Relaxed crystal structures

Ca3Y2SiS4 (C2/m), relaxed in r2SCAN:
{"group": "I2/m", "cell": {"a": 9.032, "b": 5.715, "c": 9.113, "beta": 89.64}, "sites": [["Si", "2a", 0, 0, 0], ["Ca", "2b", 0, 0.5, 0], ["Y", "4i", 0.2915, 0, 0.0958], ["Ca", "4i", 0.8959, 0, 0.2995], ["S", "4i", 0.1986, 0, 0.3942], ["S", "4i", 0.4051, 0, 0.815]]}

LiCa3SiS3 (I-43m), relaxed in r2SCAN:
{"group": "I-43m", "cell": {"a": 11.231}, "sites": [["Si", "8c", 0.0759, 0.0759, 0.0759], ["Li", "8c", 0.8449, 0.8449, 0.8449], ["Ca", "24g", 0.12, 0.12, 0.3728], ["S", "24g", 0.8696, 0.8696, 0.6224]]}

NaCa3SiS3 (I-43m), relaxed in r2SCAN:
{"group": "I-43m", "cell": {"a": 11.442}, "sites": [["Si", "8c", 0.0747, 0.0747, 0.0747], ["Na", "8c", 0.8446, 0.8446, 0.8446], ["Ca", "24g", 0.119, 0.119, 0.3743], ["S", "24g", 0.8691, 0.8691, 0.6137]]}

NaCa3SiS3 (P-42m), relaxed in r2SCAN:
{"group": "P-42m", "cell": {"a": 5.703, "c": 22.88}, "sites": [["Si", "4n", 0.1499, 0.1499, 0.0373], ["Na", "4n", 0.3116, 0.3116, 0.9275], ["Ca", "4n", 0.2386, 0.2386, 0.1892], ["S", "4n", 0.2602, 0.2602, 0.8099], ["S", "4n", 0.2469, 0.2469, 0.3131], ["Ca", "4n", 0.2529, 0.2529, 0.6865], ["Ca", "4n", 0.2494, 0.2494, 0.4377], ["S", "4n", 0.2506, 0.2506, 0.5621]]}

NaBa3SiS3 (I-43m), relaxed in r2SCAN:
{"group": "I-43m", "cell": {"a": 12.596}, "sites": [["Si", "8c", 0.0683, 0.0683, 0.0683], ["Na", "8c", 0.8473, 0.8473, 0.8473], ["Ba", "24g", 0.1189, 0.1189, 0.369], ["S", "24g", 0.8686, 0.8686, 0.6183]]}

NaSr4SiS4 (I-4), relaxed in r2SCAN:
{"group": "I-4", "cell": {"a": 13.455, "c": 12.004}, "sites": [["Si", "8g", 0.0862, 0.0273, 0.0711], ["Na", "8g", 0.0631, 0.8172, 0.1547], ["Sr", "8g", 0.3514, 0.9443, 0.1226], ["Sr", "8g", 0.2449, 0.2513, 0.1137], ["Sr", "8g", 0.5456, 0.357, 0.1302], ["Sr", "8g", 0.1504, 0.5509, 0.1259], ["S", "8g", 0.2592, 0.7448, 0.1368], ["S", "8g", 0.9494, 0.6461, 0.1237], ["S", "8g", 0.3467, 0.4479, 0.1154], ["S", "8g", 0.4456, 0.1501, 0.128]]}

NaBa4SiS4 (I-4), relaxed in r2SCAN:
{"group": "I-4", "cell": {"a": 14.154, "c": 12.668}, "sites": [["Si", "8g", 0.0823, 0.026, 0.0676], ["Na", "8g", 0.0628, 0.82, 0.1542], ["Ba", "8g", 0.3475, 0.9467, 0.1224], ["Ba", "8g", 0.2437, 0.2477, 0.1126], ["Ba", "8g", 0.5475, 0.3572, 0.1324], ["Ba", "8g", 0.1504, 0.5493, 0.1263], ["S", "8g", 0.2557, 0.7464, 0.1382], ["S", "8g", 0.9521, 0.6505, 0.1245], ["S", "8g", 0.3464, 0.4448, 0.1153], ["S", "8g", 0.4496, 0.1502, 0.1278]]}

NaBa4SiS4 (I-4), relaxed in r2SCANh:
{"group": "I-4", "cell": {"a": 14.148, "c": 12.659}, "sites": [["Si", "8g", 0.0821, 0.0258, 0.0675], ["Na", "8g", 0.0628, 0.82, 0.1541], ["Ba", "8g", 0.3476, 0.9465, 0.1224], ["Ba", "8g", 0.2437, 0.2479, 0.1125], ["Ba", "8g", 0.5474, 0.3572, 0.1324], ["Ba", "8g", 0.1504, 0.5494, 0.1263], ["S", "8g", 0.2558, 0.7463, 0.1383], ["S", "8g", 0.9521, 0.6504, 0.1245], ["S", "8g", 0.3464, 0.445, 0.1153], ["S", "8g", 0.4494, 0.1503, 0.1278]]}

NaBa3SrSiS4 (I-4), relaxed in r2SCAN:
{"group": "I-4", "cell": {"a": 13.949, "c": 12.486}, "sites": [["Si", "8g", 0.0833, 0.0257, 0.0686], ["Na", "8g", 0.0614, 0.8155, 0.1552], ["Ba", "8g", 0.3469, 0.946, 0.1202], ["Ba", "8g", 0.241, 0.2483, 0.113], ["Ba", "8g", 0.5459, 0.3569, 0.1328], ["Sr", "8g", 0.1479, 0.5487, 0.128], ["S", "8g", 0.2524, 0.7413, 0.1375], ["S", "8g", 0.9543, 0.643, 0.1294], ["S", "8g", 0.3406, 0.4487, 0.1164], ["S", "8g", 0.4484, 0.1494, 0.1233]]}

NaBa2Sr2SiS4 (I-4), relaxed in r2SCAN:
{"group": "I-4", "cell": {"a": 13.719, "c": 12.468}, "sites": [["Si", "8g", 0.0847, 0.026, 0.0686], ["Na", "8g", 0.0632, 0.8183, 0.1577], ["Ba", "8g", 0.3435, 0.9489, 0.1214], ["Ba", "8g", 0.2414, 0.2465, 0.1127], ["Sr", "8g", 0.5469, 0.3577, 0.1211], ["Sr", "8g", 0.1508, 0.5468, 0.1281], ["S", "8g", 0.2585, 0.7383, 0.1381], ["S", "8g", 0.9563, 0.6444, 0.1293], ["S", "8g", 0.3495, 0.4491, 0.1164], ["S", "8g", 0.4536, 0.1552, 0.1227]]}

NaBa3CaSiS4 (I-4), relaxed in r2SCAN:
{"group": "I-4", "cell": {"a": 13.767, "c": 12.354}, "sites": [["Si", "8g", 0.0843, 0.0253, 0.0694], ["Na", "8g", 0.06, 0.8114, 0.156], ["Ba", "8g", 0.3469, 0.9451, 0.118], ["Ba", "8g", 0.2387, 0.2487, 0.1132], ["Ba", "8g", 0.5443, 0.3566, 0.1331], ["Ca", "8g", 0.1453, 0.5481, 0.131], ["S", "8g", 0.2495, 0.7362, 0.1371], ["S", "8g", 0.9563, 0.6362, 0.1338], ["S", "8g", 0.3349, 0.4521, 0.1169], ["S", "8g", 0.4473, 0.1488, 0.1202]]}

NaBa2Sr2SiS4 (I-4), relaxed in r2SCAN:
{"group": "I-4", "cell": {"a": 13.827, "c": 12.27}, "sites": [["Si", "8g", 0.0832, 0.0286, 0.0697], ["Na", "8g", 0.0598, 0.8146, 0.1533], ["Ba", "8g", 0.3452, 0.9454, 0.1197], ["Sr", "8g", 0.246, 0.2565, 0.1156], ["Ba", "8g", 0.547, 0.3573, 0.1365], ["Sr", "8g", 0.1475, 0.5512, 0.1267], ["S", "8g", 0.2509, 0.7425, 0.1357], ["S", "8g", 0.9472, 0.6446, 0.13], ["S", "8g", 0.3397, 0.4469, 0.1165], ["S", "8g", 0.4414, 0.1516, 0.1228]]}

NaBa2Sr2SiS4 (P-4), relaxed in r2SCAN:
{"group": "P-4", "cell": {"a": 13.725, "c": 6.232}, "sites": [["Si", "4h", 0.0832, 0.0282, 0.1398], ["Na", "4h", 0.0608, 0.8209, 0.292], ["Ba", "4h", 0.343, 0.95, 0.2305], ["Ba", "4h", 0.2454, 0.2482, 0.235], ["Sr", "4h", 0.5496, 0.3526, 0.251], ["Sr", "4h", 0.1518, 0.5469, 0.2653], ["S", "4h", 0.2505, 0.7412, 0.267], ["S", "4h", 0.9562, 0.645, 0.2715], ["S", "4h", 0.3515, 0.4509, 0.2491], ["S", "4h", 0.454, 0.1536, 0.235]]}

NaBa2Sr2SiS4 (P-42m), relaxed in r2SCAN:
{"group": "P-42m", "cell": {"a": 6.238, "c": 30.425}, "sites": [["Si", "4n", 0.1376, 0.1376, 0.0282], ["Na", "4n", 0.2955, 0.2955, 0.9455], ["Ba", "4n", 0.2361, 0.2361, 0.1432], ["S", "4n", 0.2669, 0.2669, 0.8553], ["S", "4n", 0.2448, 0.2448, 0.2506], ["Ba", "4n", 0.2544, 0.2544, 0.7501], ["Sr", "4n", 0.2487, 0.2487, 0.3522], ["S", "4n", 0.2513, 0.2513, 0.6469], ["S", "4n", 0.2497, 0.2497, 0.4506], ["Sr", "4n", 0.2503, 0.2503, 0.549]]}

NaBa2Sr2SiS4 (P2), relaxed in r2SCAN:
{"group": "P2", "cell": {"a": 6.245, "b": 6.251, "c": 30.385, "beta": 91.44}, "sites": [["Si", "2e", 0.1341, 0.1376, 0.0293], ["Si", "2e", 0.8587, 0.8657, 0.0265], ["Na", "2e", 0.3657, 0.2272, 0.946], ["Na", "2e", 0.7828, 0.6186, 0.9466], ["Ba", "2e", 0.1927, 0.1822, 0.1436], ["Ba", "2e", 0.7182, 0.7109, 0.1424], ["S", "2e", 0.3096, 0.214, 0.8556], ["S", "2e", 0.7787, 0.6797, 0.856], ["S", "2e", 0.2147, 0.1919, 0.2509], ["S", "2e", 0.724, 0.7027, 0.2496], ["Ba", "2e", 0.2849, 0.2017, 0.7504], ["Ba", "2e", 0.7768, 0.6927, 0.7505], ["Sr", "2e", 0.2306, 0.196, 0.3521], ["Sr", "2e", 0.733, 0.6987, 0.352], ["S", "2e", 0.2693, 0.1986, 0.647], ["S", "2e", 0.7669, 0.696, 0.6471], ["S", "2e", 0.2437, 0.197, 0.4506], ["S", "2e", 0.7442, 0.6976, 0.4504], ["Sr", "2e", 0.2563, 0.1976, 0.549], ["Sr", "2e", 0.7558, 0.697, 0.549]]}
